Relaxed structures from a DFT study of SiCl4 adsorbed on Si-terminated C54-TiSi2(111) precovered with 8.8 Si per nm²

They can include metastable forms and reference structures, such as a clean host or a free molecule. Learned potentials proposed many of the starting structures, and made any amorphous part.

A slab (Cl4Si61Ti24), relaxed in rev-vdW-DF2 with the first 30 atoms held:
89
Lattice="11.8869 0 0 -3.2621 11.4608 0 0 0 27.5" pbc="T T F"
Si 0.07 2.651 6
Si 6.014 2.651 6
Si 2.945 6.471 6
Si 8.889 6.471 6
Si -0.123 10.292 6
Si 5.82 10.292 6
Si 3.042 1.896 6.934
Si 8.986 1.896 6.934
Si -0.026 5.716 6.934
Si 5.917 5.716 6.934
Si 2.849 9.536 6.934
Si 8.792 9.536 6.934
Ti 5.072 0.384 7.256
Ti 11.016 0.384 7.256
Ti 2.004 4.204 7.256
Ti 7.947 4.204 7.256
Ti -1.065 8.024 7.256
Ti 4.879 8.024 7.256
Ti -0.968 3.448 8.19
Ti 4.975 3.448 8.19
Ti 1.907 7.269 8.19
Ti 7.85 7.269 8.19
Ti -1.162 11.089 8.19
Ti 4.782 11.089 8.19
Si 1.062 1.936 8.512
Si 7.005 1.936 8.512
Si 3.937 5.757 8.512
Si 9.88 5.757 8.512
Si 0.868 9.577 8.512
Si 6.812 9.577 8.512
Si 4.016 1.184 9.427
Si 9.959 1.183 9.428
Si 0.947 5.004 9.427
Si 6.892 5.003 9.428
Si -2.121 8.824 9.428
Si 3.822 8.825 9.428
Si 2.913 3.442 9.7
Si 8.858 3.442 9.703
Si -0.154 7.262 9.703
Si 5.789 7.261 9.701
Si 2.721 11.082 9.702
Si 8.665 11.082 9.702
Si -0.04 2.655 10.683
Si 5.905 2.655 10.683
Si 2.835 6.475 10.684
Si 8.779 6.475 10.685
Si -0.234 10.295 10.685
Si 5.71 10.295 10.682
Ti 2.023 1.16 10.99
Ti 7.967 1.159 10.992
Ti -1.045 4.98 10.991
Ti 4.899 4.98 10.99
Ti 1.83 8.8 10.991
Ti 7.773 8.8 10.99
Ti 4.932 0.386 11.932
Ti 10.875 0.384 11.931
Ti 1.863 4.206 11.932
Ti 7.807 4.205 11.934
Ti -1.204 8.027 11.933
Ti 4.739 8.026 11.93
Si 3.924 2.744 12.164
Si 9.867 2.742 12.174
Si 0.855 6.563 12.174
Si 6.799 6.562 12.172
Si -2.214 10.383 12.174
Si 3.73 10.383 12.171
Si 0.955 1.894 13.198
Si 6.898 1.893 13.203
Si 3.831 5.715 13.2
Si 9.775 5.714 13.202
Si 0.765 9.536 13.202
Si 6.708 9.536 13.2
Si 2.865 0.424 13.569
Si 8.808 0.423 13.569
Si -0.204 4.242 13.569
Si 5.741 4.246 13.569
Si 2.674 8.063 13.569
Si 8.615 8.066 13.568
Si 4.791 1.971 14.331
Si 10.747 1.963 14.343
Si 1.734 5.783 14.344
Si 7.676 5.788 14.345
Si -1.333 9.606 14.347
Si 4.609 9.596 14.336
Cl 7.836 2.867 16.918
Cl 6.149 0.008 17.232
Cl 9.464 0.02 17.512
Si 7.76 1.072 17.885
Cl 7.589 1.396 19.886

A slab (Cl4Si61Ti24), relaxed in rev-vdW-DF2 with the first 30 atoms held:
89
Lattice="11.8869 0 0 -3.2621 11.4608 0 0 0 27.5" pbc="T T F"
Si 0.07 2.651 6
Si 6.014 2.651 6
Si 2.945 6.471 6
Si 8.889 6.471 6
Si -0.123 10.292 6
Si 5.82 10.292 6
Si 3.042 1.896 6.934
Si 8.986 1.896 6.934
Si -0.026 5.716 6.934
Si 5.917 5.716 6.934
Si 2.849 9.536 6.934
Si 8.792 9.536 6.934
Ti 5.072 0.384 7.256
Ti 11.016 0.384 7.256
Ti 2.004 4.204 7.256
Ti 7.947 4.204 7.256
Ti -1.065 8.024 7.256
Ti 4.879 8.024 7.256
Ti -0.968 3.448 8.19
Ti 4.975 3.448 8.19
Ti 1.907 7.269 8.19
Ti 7.85 7.269 8.19
Ti -1.162 11.089 8.19
Ti 4.782 11.089 8.19
Si 1.062 1.936 8.512
Si 7.005 1.936 8.512
Si 3.937 5.757 8.512
Si 9.88 5.757 8.512
Si 0.868 9.577 8.512
Si 6.812 9.577 8.512
Si 4.016 1.183 9.428
Si 9.96 1.183 9.428
Si 0.947 5.004 9.428
Si 6.891 5.003 9.428
Si -2.122 8.825 9.428
Si 3.823 8.824 9.428
Si 2.914 3.441 9.703
Si 8.858 3.442 9.703
Si -0.156 7.263 9.7
Si 5.79 7.262 9.702
Si 2.721 11.082 9.701
Si 8.664 11.082 9.702
Si -0.04 2.655 10.685
Si 5.903 2.654 10.684
Si 2.837 6.477 10.681
Si 8.777 6.474 10.685
Si -0.234 10.295 10.684
Si 5.71 10.295 10.685
Ti 2.023 1.159 10.99
Ti 7.967 1.159 10.99
Ti -1.045 4.98 10.993
Ti 4.898 4.979 10.989
Ti 1.83 8.801 10.989
Ti 7.774 8.8 10.992
Ti 4.933 0.385 11.93
Ti 10.876 0.385 11.933
Ti 1.864 4.207 11.932
Ti 7.806 4.205 11.932
Ti -1.206 8.026 11.932
Ti 4.738 8.025 11.932
Si 3.923 2.741 12.176
Si 9.867 2.742 12.175
Si 0.856 6.565 12.16
Si 6.797 6.562 12.175
Si -2.213 10.383 12.174
Si 3.73 10.382 12.174
Si 0.957 1.895 13.2
Si 6.901 1.893 13.199
Si 3.832 5.714 13.2
Si 9.772 5.714 13.202
Si 0.762 9.536 13.2
Si 6.706 9.534 13.201
Si 2.869 0.426 13.568
Si 8.809 0.422 13.567
Si -0.203 4.244 13.572
Si 5.738 4.241 13.566
Si 2.672 8.066 13.569
Si 8.616 8.064 13.569
Si 4.807 1.961 14.347
Si 10.746 1.963 14.347
Si 1.724 5.792 14.322
Si 7.674 5.783 14.347
Si -1.335 9.605 14.345
Si 4.609 9.603 14.346
Cl 1.971 2.941 16.833
Cl 4.427 5.166 17.214
Si 2.724 4.407 18.038
Cl 1.345 5.89 18.246
Cl 3.154 3.613 19.861

A slab (Cl4Si61Ti24), relaxed in rev-vdW-DF2 with the first 30 atoms held:
89
Lattice="11.8869 0 0 -3.2621 11.4608 0 0 0 27.5" pbc="T T F"
Si 0.07 2.651 6
Si 6.014 2.651 6
Si 2.945 6.471 6
Si 8.889 6.471 6
Si -0.123 10.292 6
Si 5.82 10.292 6
Si 3.042 1.896 6.934
Si 8.986 1.896 6.934
Si -0.026 5.716 6.934
Si 5.917 5.716 6.934
Si 2.849 9.536 6.934
Si 8.792 9.536 6.934
Ti 5.072 0.384 7.256
Ti 11.016 0.384 7.256
Ti 2.004 4.204 7.256
Ti 7.947 4.204 7.256
Ti -1.065 8.024 7.256
Ti 4.879 8.024 7.256
Ti -0.968 3.448 8.19
Ti 4.975 3.448 8.19
Ti 1.907 7.269 8.19
Ti 7.85 7.269 8.19
Ti -1.162 11.089 8.19
Ti 4.782 11.089 8.19
Si 1.062 1.936 8.512
Si 7.005 1.936 8.512
Si 3.937 5.757 8.512
Si 9.88 5.757 8.512
Si 0.868 9.577 8.512
Si 6.812 9.577 8.512
Si 4.016 1.184 9.428
Si 9.96 1.183 9.428
Si 0.947 5.005 9.427
Si 6.891 5.004 9.428
Si -2.122 8.825 9.428
Si 3.823 8.824 9.428
Si 2.914 3.442 9.702
Si 8.858 3.442 9.702
Si -0.156 7.263 9.7
Si 5.79 7.262 9.703
Si 2.72 11.082 9.701
Si 8.665 11.083 9.703
Si -0.039 2.655 10.684
Si 5.903 2.654 10.683
Si 2.839 6.477 10.681
Si 8.777 6.474 10.684
Si -0.234 10.295 10.684
Si 5.712 10.296 10.684
Ti 2.024 1.159 10.992
Ti 7.967 1.16 10.989
Ti -1.045 4.98 10.99
Ti 4.899 4.979 10.99
Ti 1.831 8.801 10.991
Ti 7.773 8.8 10.993
Ti 4.932 0.385 11.932
Ti 10.877 0.386 11.933
Ti 1.865 4.207 11.931
Ti 7.806 4.205 11.931
Ti -1.207 8.026 11.932
Ti 4.738 8.026 11.934
Si 3.924 2.743 12.174
Si 9.866 2.742 12.173
Si 0.856 6.565 12.158
Si 6.797 6.561 12.177
Si -2.213 10.382 12.175
Si 3.731 10.384 12.168
Si 0.959 1.895 13.202
Si 6.901 1.897 13.199
Si 3.835 5.715 13.203
Si 9.776 5.715 13.198
Si 0.761 9.534 13.201
Si 6.704 9.534 13.205
Si 2.867 0.423 13.57
Si 8.808 0.426 13.565
Si -0.204 4.241 13.57
Si 5.741 4.243 13.571
Si 2.674 8.067 13.573
Si 8.614 8.062 13.571
Si 4.804 1.961 14.343
Si 10.748 1.965 14.346
Si 1.722 5.785 14.315
Si 7.683 5.776 14.344
Si -1.334 9.602 14.347
Si 4.601 9.614 14.341
Cl 5.027 6.864 16.849
Cl 3.259 4.083 17.302
Si 3.612 5.964 18.008
Cl 1.898 7.062 17.955
Cl 4.285 5.847 19.924

A slab (Cl4Si61Ti24), relaxed in rev-vdW-DF2 with the first 30 atoms held:
89
Lattice="11.8869 0 0 -3.2621 11.4608 0 0 0 27.5" pbc="T T F"
Si 0.07 2.651 6
Si 6.014 2.651 6
Si 2.945 6.471 6
Si 8.889 6.471 6
Si -0.123 10.292 6
Si 5.82 10.292 6
Si 3.042 1.896 6.934
Si 8.986 1.896 6.934
Si -0.026 5.716 6.934
Si 5.917 5.716 6.934
Si 2.849 9.536 6.934
Si 8.792 9.536 6.934
Ti 5.072 0.384 7.256
Ti 11.016 0.384 7.256
Ti 2.004 4.204 7.256
Ti 7.947 4.204 7.256
Ti -1.065 8.024 7.256
Ti 4.879 8.024 7.256
Ti -0.968 3.448 8.19
Ti 4.975 3.448 8.19
Ti 1.907 7.269 8.19
Ti 7.85 7.269 8.19
Ti -1.162 11.089 8.19
Ti 4.782 11.089 8.19
Si 1.062 1.936 8.512
Si 7.005 1.936 8.512
Si 3.937 5.757 8.512
Si 9.88 5.757 8.512
Si 0.868 9.577 8.512
Si 6.812 9.577 8.512
Si 4.016 1.183 9.428
Si 9.96 1.183 9.428
Si 0.947 5.005 9.427
Si 6.891 5.003 9.428
Si -2.122 8.825 9.428
Si 3.823 8.824 9.428
Si 2.914 3.441 9.702
Si 8.858 3.441 9.702
Si -0.156 7.263 9.699
Si 5.79 7.262 9.703
Si 2.721 11.082 9.702
Si 8.665 11.082 9.703
Si -0.04 2.655 10.684
Si 5.903 2.654 10.683
Si 2.839 6.477 10.68
Si 8.777 6.474 10.684
Si -0.234 10.295 10.684
Si 5.711 10.296 10.684
Ti 2.024 1.159 10.992
Ti 7.967 1.16 10.99
Ti -1.045 4.98 10.99
Ti 4.899 4.979 10.99
Ti 1.831 8.801 10.991
Ti 7.773 8.8 10.993
Ti 4.932 0.385 11.932
Ti 10.876 0.386 11.934
Ti 1.865 4.207 11.93
Ti 7.806 4.204 11.931
Ti -1.206 8.026 11.932
Ti 4.738 8.025 11.934
Si 3.924 2.742 12.174
Si 9.866 2.742 12.174
Si 0.856 6.565 12.157
Si 6.797 6.561 12.177
Si -2.213 10.383 12.175
Si 3.731 10.384 12.171
Si 0.958 1.895 13.202
Si 6.9 1.895 13.2
Si 3.834 5.714 13.202
Si 9.775 5.714 13.198
Si 0.761 9.533 13.201
Si 6.704 9.533 13.205
Si 2.867 0.423 13.57
Si 8.808 0.425 13.566
Si -0.203 4.241 13.571
Si 5.741 4.243 13.57
Si 2.674 8.066 13.573
Si 8.615 8.062 13.57
Si 4.804 1.962 14.344
Si 10.748 1.965 14.346
Si 1.721 5.785 14.314
Si 7.682 5.777 14.345
Si -1.334 9.602 14.347
Si 4.604 9.611 14.344
Cl 4.95 6.747 16.866
Cl 3.113 4.011 17.324
Si 3.508 5.885 18.023
Cl 1.821 7.022 17.96
Cl 4.171 5.76 19.942
